Relaxed surfaces of Ca3Al2As4 (C2/c)

Miller indices refer to the conventional cell with roughly a = 13.2 Å, b = 10.0 Å, c = 6.5 Å, beta = 90.9°. A slab's termination, or an adsorbate's site, needn't be the most stable one. Unless it was free, the lattice is the bulk crystal's, which may come from another functional.

A (101) slab (16 Al, 32 As and 24 Ca atoms), relaxed in r2SCAN+rVV10:
72
Lattice="10.0842 0 0 0 14.4268 0 0 0 25.5004" pbc="T T F"
As 9.225 0.003 7.926
As 1.645 6.774 7.932
As 5.901 7.217 7.926
As 3.397 13.988 7.932
Ca 8.818 7.125 8.013
Ca 6.309 14.338 8.013
Ca 3.89 4.759 8.08
Ca 1.152 11.972 8.08
As 5.899 2.733 8.313
As 9.227 9.947 8.313
Al 1.342 0.576 8.754
Al 3.7 7.79 8.754
Ca 8.796 2.734 9.089
Ca 6.33 9.948 9.089
Al 3.925 1.632 9.247
Al 1.117 8.846 9.247
As 1.721 2.895 9.332
As 3.321 10.108 9.332
Al 6.339 6.83 10.339
Al 8.788 14.044 10.339
As 8.366 5.413 10.599
As 6.76 12.627 10.599
Ca 1.285 5.556 10.702
Ca 3.757 12.769 10.702
As 4.129 6.003 10.894
As 0.913 13.216 10.894
Ca 5.944 3.489 11.14
Ca 9.182 10.702 11.14
As 4.209 1.143 11.65
As 0.833 8.356 11.65
As 8.36 1.54 11.891
As 6.767 8.754 11.891
Ca 1.357 1.554 12.071
Ca 3.685 8.767 12.071
Al 6.338 0.126 12.165
Al 8.788 7.34 12.165
Al 3.746 5.54 13.335
Al 1.296 12.754 13.335
Ca 8.727 4.113 13.429
Ca 6.399 11.326 13.429
As 1.724 4.126 13.609
As 3.318 11.34 13.609
As 5.875 4.524 13.851
As 9.251 11.737 13.851
Ca 4.14 2.178 14.36
Ca 0.902 9.391 14.36
As 9.171 6.877 14.606
As 5.955 14.091 14.606
Ca 8.799 0.111 14.799
Ca 6.327 7.324 14.799
As 1.718 0.253 14.901
As 3.324 7.467 14.901
Al 1.297 6.05 15.161
Al 3.745 13.263 15.161
As 8.363 2.772 16.169
As 6.763 9.985 16.169
Al 6.159 4.034 16.254
Al 8.967 11.248 16.254
Ca 1.288 2.932 16.411
Ca 3.754 10.146 16.411
Al 8.742 5.09 16.746
Al 6.384 12.304 16.746
As 4.185 2.933 17.188
As 0.857 10.147 17.188
Ca 6.194 0.908 17.42
Ca 8.932 8.121 17.42
Ca 3.776 5.755 17.487
Ca 1.266 12.969 17.487
As 0.859 5.663 17.575
As 6.687 6.106 17.569
As 4.183 12.877 17.575
As 8.439 13.319 17.569

A (100) slab (8 Al, 16 As and 12 Ca atoms), relaxed in r2SCAN+rVV10:
36
Lattice="6.6001 0 0 0 10.0842 0 0 0 27.958" pbc="T T F"
Ca 1.729 0.983 7.809
As 3.025 3.318 8.91
As 6.409 6.693 8.936
Ca 3.219 6.339 9.16
Ca 6.372 3.818 9.299
As 6.128 0.94 9.425
As 2.878 9.156 9.424
Al 0.48 8.816 10.029
Al 3.841 1.231 10.13
Al 5.998 6.311 11.34
Al 2.636 3.759 11.352
As 3.661 5.902 11.993
As 0.357 4.151 12.087
Ca 0.097 1.273 12.399
Ca 3.346 8.783 12.372
As 3.396 1.688 12.531
As 0.078 8.405 12.5
Ca 4.826 4.008 13.979
Ca 1.556 6.076 13.979
As 2.987 8.396 15.427
As 6.305 1.679 15.458
Ca 3.037 1.302 15.586
Ca 6.286 8.811 15.559
As 6.026 5.933 15.871
As 2.722 4.182 15.965
Al 0.385 3.773 16.618
Al 3.747 6.325 16.606
Al 2.541 8.853 17.828
Al 5.903 1.268 17.929
As 3.505 0.928 18.534
As 0.255 9.144 18.533
Ca 0.011 6.266 18.659
Ca 3.164 3.745 18.798
As 6.574 3.391 19.022
As 3.358 6.766 19.048
Ca 4.654 9.101 20.149

A (001) slab (16 Al, 32 As and 24 Ca atoms), relaxed in r2SCAN+rVV10 with the first 34 atoms held:
72
Lattice="8.2026 0 0 4.0077 15.9081 0 0 0 28.2183" pbc="T T F"
Al 1.39 2.672 11.871
Al 3.394 10.626 11.871
As 8.165 7.493 12.057
As 10.168 15.448 12.057
Ca 4.745 2.063 12.29
As 3 4.514 12.303
Ca 6.749 10.017 12.29
As 5.004 12.468 12.303
As 7.381 3.576 12.615
Ca 5.636 6.027 12.629
As 9.385 11.53 12.615
Ca 7.64 13.981 12.629
As 2.217 0.597 12.861
As 4.221 8.551 12.861
Al 8.992 5.418 13.048
Al 10.995 13.372 13.048
Ca 7.698 0.873 14.109
Ca 9.701 8.827 14.109
Al 2.975 0.729 15.17
Al 4.978 8.683 15.17
As 9.305 6.121 15.357
As 11.309 14.075 15.357
As 5.154 1.84 15.603
Ca 3.204 4.131 15.589
As 7.158 9.794 15.603
Ca 5.208 12.085 15.589
Ca 7.265 4.027 15.929
As 5.314 6.318 15.915
Ca 9.269 11.981 15.929
As 7.318 14.272 15.915
As 1.164 2.038 16.161
As 3.168 9.992 16.161
Al 7.494 7.43 16.347
Al 9.498 15.384 16.347
Ca 7.435 0.715 7.602
As 9.235 5.967 8.537
As 11.234 14.011 8.463
As 5.191 1.813 9.068
Al 3.101 0.676 9.173
Ca 3.126 4.209 9.151
As 7.138 9.824 9.194
Ca 5.119 12.002 9.211
Al 5.079 8.697 9.322
As 1.096 1.941 9.42
Ca 9.247 11.893 9.447
As 5.285 6.322 9.534
As 3.057 9.92 9.5
As 7.265 14.229 9.456
Ca 7.285 4.167 9.586
Al 7.651 7.38 9.62
Al 9.564 15.206 9.738
Ca 2.543 7.231 10.69
Ca 4.613 15.127 10.796
Ca 2.82 7.35 17.428
Ca 4.809 15.372 17.52
Al 3.508 10.538 18.488
Al 1.43 2.49 18.586
Ca 6.699 10.045 18.631
As 3.02 4.562 18.717
As 5.04 12.495 18.732
As 10.278 15.494 18.729
Ca 4.737 2.035 18.789
As 8.26 7.581 18.789
Al 8.965 5.279 18.919
As 7.355 3.597 19.011
Ca 5.651 6.025 19.021
Al 10.995 13.28 19.023
Ca 7.673 14.132 19.048
As 9.404 11.477 19.186
As 2.372 0.626 19.688
As 4.316 8.609 19.74
Ca 9.936 9.016 20.628

A (201) slab (12 Al, 24 As and 18 Ca atoms), relaxed in r2SCAN+rVV10 with the first 25 atoms held:
54
Lattice="10.0842 0 0 -5.0421 9.1644 0 0 0 29.0366" pbc="T T F"
Al -1.254 9.069 11.87
Ca 8.795 1.185 12.106
As 1.717 1.265 12.209
Ca 4.043 3.321 12.189
As 1.717 5.376 12.169
Ca -1.289 5.456 12.272
Al 3.788 6.737 12.508
As 5.934 5.591 12.746
As -0.892 7.877 13.961
Al 1.254 6.731 14.199
Ca -3.753 8.012 14.435
Ca 6.041 0.983 14.518
As 8.368 3.038 14.498
As 3.325 8.092 14.538
Ca 1.289 3.119 14.602
Al 6.296 4.399 14.838
As 4.15 3.253 15.076
As 0.892 5.54 16.29
Al -1.254 4.394 16.528
As 1.717 0.701 16.828
Ca 3.753 5.674 16.764
Ca -0.999 7.81 16.848
Ca 8.795 0.781 16.931
As 6.759 5.755 16.868
Al 3.788 2.062 17.167
Ca 4.038 8.08 7.566
As 6.796 0.647 7.684
As 0.915 1.067 7.875
Ca 3.838 0.958 8.052
Al 8.777 1.868 8.359
As 4.22 3.652 9.058
Al 6.22 2.346 9.583
As -1.708 7.708 9.8
As -1.671 3.56 9.94
Ca 6.146 5.657 9.913
Ca 1.368 3.338 9.951
Al -3.767 9.08 10.143
Ca 1.277 7.834 10.202
As 4.185 7.876 10.331
As 5.902 1.104 11.624
As 5.91 0.893 17.295
As -0.85 3.196 18.65
Al 1.303 2.085 18.941
As 3.386 7.743 18.993
Ca 6.391 3.21 19.067
As 3.377 3.497 19.111
Ca -3.735 7.845 19.196
Ca 1.062 5.469 19.328
Al 1.159 8.836 19.428
As -0.873 7.533 19.778
Al 8.78 0.635 20.412
Ca 3.806 1.004 21.036
As 0.97 0.921 21.063
As 6.659 1.283 21.259
